Relaxed surfaces of La3Ni3Sb4 (I-43d)

Miller indices refer to the conventional cell with roughly a = 9.8 Å. A slab's termination, or an adsorbate's site, needn't be the most stable one. Unless it was free, the lattice is the bulk crystal's, which may come from another functional.

A (411) slab (30 La, 30 Ni and 40 Sb atoms), relaxed in r2SCAN with the first 40 atoms held:
100
Lattice="13.8182 0 0 -6.9091 14.6564 0 0 0 28.3575" pbc="T T F"
Sb 6.909 3.975 12.003
Ni 11.227 0 12.426
La 6.045 7.328 12.426
Sb 3.455 5.317 12.477
Sb 11.38 2.682 12.612
Sb 7.925 10.01 12.612
Ni -1.727 11.807 12.714
La 5.182 11.807 12.714
Ni 6.045 1.628 13.002
La -2.591 8.957 13.002
Sb 6.909 14.561 13.154
Sb 3.455 1.245 13.628
La 0.864 3.257 13.578
Ni 2.591 10.585 13.578
Sb -1.016 5.939 13.764
Sb 2.439 13.267 13.764
La 1.727 7.735 13.865
Ni 8.636 7.735 13.865
La 9.5 4.885 14.153
Ni 7.773 12.214 14.153
Sb 0 10.489 14.306
Ni 4.318 6.514 14.729
La -0.864 13.842 14.729
Sb -3.455 11.831 14.78
Sb 7.925 1.868 14.915
Sb 4.471 9.196 14.915
Ni -1.727 3.664 15.017
La 5.182 3.664 15.017
La 11.227 0.814 15.305
Ni -0.864 8.142 15.305
Sb 6.909 6.418 15.457
Ni 2.591 2.443 15.881
Sb -3.455 7.759 15.931
La 7.773 9.771 15.881
Sb 2.439 5.125 16.067
Sb 5.893 12.453 16.067
La -5.182 14.249 16.168
Ni 1.727 14.249 16.168
Ni 7.773 4.071 16.456
La 2.591 11.399 16.456
Sb 3.724 4.102 8.248
Sb 0.731 11.373 8.225
Ni 4.539 1.737 8.268
La -1.735 13.392 8.284
Sb 7.016 1.394 8.515
La 4.166 10.771 8.651
Sb 2.459 0.289 9.022
La 7.299 4.724 9.011
Sb 5.743 7.666 9.043
Ni -4.372 12.324 9.315
La 8.563 9.259 9.466
Sb 6.939 12.04 9.515
Ni 0.856 13.794 9.487
La 2.662 6.702 9.609
Ni 1.671 9.54 9.654
La 13.112 0.619 10.103
Sb 1.097 3.535 10.212
Sb -2.458 10.808 10.234
Sb 3.38 13.549 10.166
Ni 5.135 5.276 10.263
Ni -2.547 8.266 10.479
Ni 6.041 9.82 10.642
La -1.678 5.205 10.661
Sb -0.063 7.977 10.659
La 4.34 2.359 10.822
Sb 9.327 6.718 11.277
Ni 1.621 1.243 11.416
Sb 3.52 9.354 11.435
La 0.946 11.486 11.415
Sb -1.039 14.098 11.44
Ni 9.431 4.166 11.549
La 8.615 1.217 11.645
Ni 0.877 5.695 11.769
La -4.297 13.075 11.834
Sb 0.036 2.352 16.833
La -0.844 5.605 16.952
Sb 10.315 3.672 17.13
Ni -2.473 13.09 17.093
Sb 4.407 0.954 17.217
La -1.686 10.252 17.156
Ni 5.889 14.652 17.398
Sb 0.897 8.336 17.495
Ni 5.875 2.872 17.602
La 4.371 7.482 17.609
Ni 5.27 10.401 17.578
Ni 9.25 9.296 17.925
Sb 0.038 12.968 17.859
La 7.978 1.524 18.225
La 8.493 6.226 18.202
Ni 2.054 6.22 18.319
Sb -4.241 11.786 18.381
Sb 3.577 14.124 18.388
Ni 1.209 10.678 18.483
La 2.711 3.251 18.656
Sb 6.936 9.024 19.112
La 6.452 12.247 19.19
Sb 5.955 4.422 19.47
Sb 3.492 11.265 19.47
Ni 5.798 6.899 19.756
Sb 3.522 5.864 20.376
